Relaxed structures: GaAs0.25Sb0.75/In0.0625Al0.9375As on In0.297Ga0.703As(110)

Each layer is strained to the substrate's lattice, and an alloy is one quasirandom cell.

Bulk In0.0625Al0.9375As, strained in its (110) plane (In0.0625Al0.9375As), relaxed in r2SCAN+rVV10:
{"group": "Pmm2", "cell": {"a": 7.978, "b": 8.174, "c": 11.56}, "sites": [["Al", "1a", 0, 0, 0.4993], ["Al", "1b", 0, 0.5, 0.4991], ["Al", "1b", 0, 0.5, 0.9991], ["Al", "1c", 0.5, 0, 0.4995], ["Al", "1c", 0.5, 0, 0.9998], ["Al", "1d", 0.5, 0.5, 0.4989], ["Al", "1d", 0.5, 0.5, 0.9993], ["Al", "4i", 0.2516, 0.2518, 0.2512], ["Al", "4i", 0.2523, 0.2517, 0.7472], ["As", "2e", 0.2501, 0, 0.6258], ["As", "2e", 0.2616, 0, 0.1332], ["As", "2f", 0.2499, 0.5, 0.1258], ["As", "2f", 0.2516, 0.5, 0.6238], ["As", "2g", 0, 0.2501, 0.376], ["As", "2g", 0, 0.2622, 0.8683], ["As", "2h", 0.5, 0.2498, 0.876], ["As", "2h", 0.5, 0.2513, 0.3777], ["In", "1a", 0, 0, 0.9983]]}

A superlattice of the two layers (30 Al, 40 As, 32 Ga, 2 In and 24 Sb atoms), relaxed in r2SCAN:
128
Lattice="8.1741 0 0 0 11.56 0 0 0 33.3223" pbc="T T T"
Ga 3.992 0.012 0.97
As 2.023 4.303 1.031
Ga 0.092 5.8 0.986
Ga 3.986 5.769 1.031
Sb 6.148 10.136 1.041
Ga 0.088 0.091 1.112
Sb 6.144 4.297 1.084
As 2.02 10.141 1.083
Ga 1.971 2.964 3.113
As 0.071 1.434 3.188
Sb 4.052 1.421 3.167
Ga 6.24 2.823 3.239
Sb 0.055 7.263 3.166
Sb 4.027 7.257 3.184
Ga 6.125 8.724 3.204
Ga 2.044 8.908 3.24
Ga 0.114 0.09 5.277
Ga 3.969 0.019 5.37
Sb 2.028 4.304 5.375
Sb 6.151 4.322 5.386
Ga 4.067 5.849 5.361
Ga 0.025 5.884 5.367
As 2.022 10.154 5.386
Sb 6.145 10.159 5.377
Sb 0.051 1.422 7.557
Sb 4.035 1.435 7.57
Ga 6.138 2.91 7.575
Sb 0.048 7.257 7.571
Sb 4.039 7.262 7.562
Ga 6.144 8.744 7.583
Ga 2.026 8.904 7.565
Ga 2.033 3.042 7.669
Ga 0.102 5.801 9.74
Ga 3.981 5.776 9.735
As 2.022 10.151 9.746
Ga 3.984 11.553 9.735
Ga 0.098 0.066 9.799
As 2.025 4.336 9.754
Sb 6.145 4.322 9.765
Sb 6.146 10.154 9.764
As 0.072 1.438 11.841
Ga 1.968 2.963 11.812
Sb 4.051 1.436 11.895
Ga 6.243 2.82 11.914
Sb 0.057 7.264 11.905
Sb 4.029 7.273 11.868
Ga 6.132 8.72 11.919
Ga 2.042 8.908 11.907
Ga 0.107 0.108 13.921
Ga 4.076 5.843 14.019
Ga 3.98 0.037 14.094
Sb 2.03 4.308 14.08
Sb 6.148 4.322 14.068
Ga 0.014 5.889 14.106
As 2.025 10.167 14.06
Sb 6.149 10.169 14.093
Sb 0.017 1.486 16.15
Sb 4.074 7.207 16.234
Ga 2.056 8.832 16.188
Sb 4.074 1.412 16.324
Ga 6.116 3.001 16.327
Sb 0.015 7.25 16.316
Ga 6.118 8.778 16.325
Ga 2.061 3.022 16.369
As 2.046 4.332 18.445
As 6.129 4.324 18.407
Al 4.084 5.719 18.447
As 2.14 10.002 18.368
As 6.027 10.007 18.437
In 8.171 11.473 18.42
Al 0.003 5.709 18.476
Al 4.081 11.471 18.493
As 4.087 1.427 20.429
Al 2.057 2.853 20.418
Al 6.116 2.862 20.402
As 4.087 7.175 20.429
As 8.172 7.199 20.429
Al 2.055 8.584 20.379
Al 6.116 8.585 20.421
As 8.171 1.505 20.486
As 2.051 4.325 22.395
As 6.12 4.327 22.385
Al 0 5.732 22.409
Al 4.084 5.725 22.404
As 2.041 10.085 22.362
As 6.131 10.09 22.385
Al 0 11.52 22.391
Al 4.085 11.511 22.404
As 0 1.493 24.306
As 4.084 1.416 24.389
Al 2.055 2.863 24.375
Al 6.115 2.861 24.364
As 0 7.2 24.388
As 4.084 7.176 24.38
Al 2.055 8.605 24.355
Al 6.116 8.6 24.359
As 2.041 4.305 26.38
As 6.13 4.307 26.365
Al -0.001 5.732 26.373
Al 4.085 5.727 26.383
As 2.141 9.998 26.379
As 6.028 10.003 26.366
Al 4.084 11.511 26.376
In 8.172 11.506 26.411
As 4.089 1.42 28.36
Al 2.058 2.861 28.387
Al 6.113 2.876 28.377
As 4.09 7.163 28.393
As 8.169 7.195 28.36
Al 2.058 8.586 28.39
Al 6.113 8.598 28.368
As 8.168 1.504 28.514
Al 0.01 5.727 30.343
As 6.128 10.086 30.335
Al 4.076 11.503 30.34
As 2.05 4.328 30.361
As 6.122 4.329 30.364
Al 4.076 5.735 30.392
As 2.044 10.083 30.361
Al 0.009 11.5 30.413
As 4.05 1.435 32.293
Al 6.134 2.766 32.272
Al 2.038 2.871 32.337
As 0.037 7.211 32.302
Al 6.139 8.551 32.271
As 0.035 1.429 32.375
As 4.05 7.218 32.358
Al 2.035 8.667 32.386
